Relaxed surfaces of InGaZnO4 (P21/m)

Miller indices refer to the conventional cell with roughly a = 5.7 Å, b = 3.3 Å, c = 8.8 Å, beta = 102.5°. A slab's termination, or an adsorbate's site, needn't be the most stable one. Unless it was free, the lattice is the bulk crystal's, which may come from another functional.

A (010) slab (8 Ga, 8 In, 32 O and 8 Zn atoms), relaxed in r2SCAN+rVV10:
56
Lattice="5.7703 0 0 -1.9468 8.5756 0 0 0 25.8296" pbc="T T F"
O 1.498 3.485 7.068
O 1.183 7.527 7.105
O 5.448 1.23 7.195
O -0.668 5.016 7.245
In 1.444 0.127 7.265
Zn 1.247 5.554 7.275
Ga -0.24 3.125 7.448
O -1.512 7.516 8.73
In 2.337 8.571 8.674
O 2.43 1.105 8.83
Zn 2.419 3.126 8.764
O 2.465 5.313 8.812
Ga 4.264 5.596 8.786
O 4.412 3.184 8.961
O 1.316 3.346 10.434
O -0.617 5.385 10.436
O 1.416 7.54 10.388
O 5.319 0.994 10.453
Ga -0.447 2.877 10.533
Zn 1.408 5.529 10.461
In -0.471 8.565 10.467
O 2.425 1.059 12.091
Zn 2.385 3.063 12.075
O 4.43 3.302 12.111
O 2.487 5.254 12.095
Ga 4.286 5.591 12.073
O -1.456 7.503 12.125
In 2.354 8.502 12.074
O 5.279 1.073 13.705
O 1.337 3.321 13.735
O -0.607 5.274 13.718
O 1.399 7.517 13.739
In 1.469 0.073 13.756
Ga -0.463 2.985 13.756
Zn 1.439 5.513 13.755
Ga 4.27 5.699 15.296
In 4.295 0.011 15.363
O 2.407 1.035 15.442
Zn 2.415 3.046 15.368
O 4.441 3.191 15.394
O 2.508 5.23 15.396
O -1.496 7.582 15.377
O -0.588 5.391 16.869
Ga -0.441 2.979 17.043
O 1.359 3.262 17.017
O 1.393 7.47 16.999
O 5.336 1.06 17.099
Zn 1.404 5.449 17.066
In 1.486 0.004 17.155
Ga 4.064 5.45 18.382
Zn 2.576 3.021 18.555
O 4.491 3.56 18.584
O -1.625 7.346 18.635
In 2.379 8.448 18.564
O 2.641 1.048 18.725
O 2.325 5.09 18.761

A (010) slab (12 Ga, 12 In, 48 O and 12 Zn atoms), relaxed in r2SCAN+rVV10 with the first 28 atoms held:
84
Lattice="5.7703 0 0 -1.9468 8.5756 0 0 0 32.395" pbc="T T F"
In 1.468 0.036 13.735
O 5.286 1.067 13.735
Ga -0.471 2.98 13.735
O 1.322 3.334 13.735
O -0.602 5.287 13.735
Zn 1.441 5.514 13.735
O 1.407 7.514 13.735
O 2.416 1.061 15.377
Zn 2.383 3.062 15.377
O 4.425 3.288 15.377
O 2.502 5.242 15.377
Ga 4.294 5.596 15.377
O -1.462 7.508 15.377
In 2.355 8.54 15.377
In 1.468 0.036 17.018
O 5.286 1.067 17.018
Ga -0.471 2.98 17.018
O 1.322 3.334 17.018
O -0.602 5.287 17.018
Zn 1.441 5.514 17.018
O 1.407 7.514 17.018
O 2.416 1.061 18.66
Zn 2.383 3.062 18.66
O 4.425 3.288 18.66
O 2.502 5.242 18.66
Ga 4.294 5.596 18.66
O -1.462 7.508 18.66
In 2.355 8.54 18.66
O 1.497 3.49 7.064
O 1.184 7.532 7.101
O 5.449 1.234 7.196
O -0.667 5.024 7.248
In 1.444 0.128 7.262
Zn 1.249 5.559 7.273
Ga -0.242 3.13 7.444
O -1.51 7.517 8.733
In 2.338 8.571 8.674
O 2.432 1.109 8.823
Zn 2.416 3.13 8.76
O 2.464 5.321 8.812
Ga 4.266 5.594 8.795
O 4.408 3.194 8.956
O 1.315 3.346 10.43
O -0.618 5.381 10.448
O 1.416 7.546 10.39
O 5.317 1.003 10.452
Ga -0.449 2.888 10.526
Zn 1.408 5.536 10.46
In -0.472 8.573 10.458
O 2.42 1.059 12.086
Zn 2.373 3.063 12.079
O 4.422 3.294 12.106
O 2.492 5.247 12.086
Ga 4.289 5.596 12.092
O -1.463 7.507 12.112
In 2.353 8.52 12.077
In 1.47 0.056 20.318
O 5.287 1.068 20.283
Ga -0.465 2.979 20.303
O 1.332 3.329 20.309
O -0.599 5.281 20.289
Zn 1.45 5.513 20.316
O 1.404 7.516 20.309
In 4.295 0.002 21.937
Zn 2.415 3.039 21.935
O 4.441 3.195 21.947
Ga 4.272 5.687 21.869
O -1.494 7.573 21.943
O 2.407 1.029 22.005
O 2.508 5.229 21.965
O -0.585 5.382 23.439
Ga -0.442 2.981 23.601
O 1.359 3.255 23.583
Zn 1.407 5.446 23.635
O 1.391 7.467 23.572
In 1.486 0.005 23.721
O 5.333 1.058 23.663
Ga 4.065 5.445 24.951
Zn 2.575 3.017 25.122
O 4.49 3.552 25.147
In 2.38 8.448 25.133
O -1.626 7.342 25.199
O 2.639 1.044 25.294
O 2.326 5.085 25.331
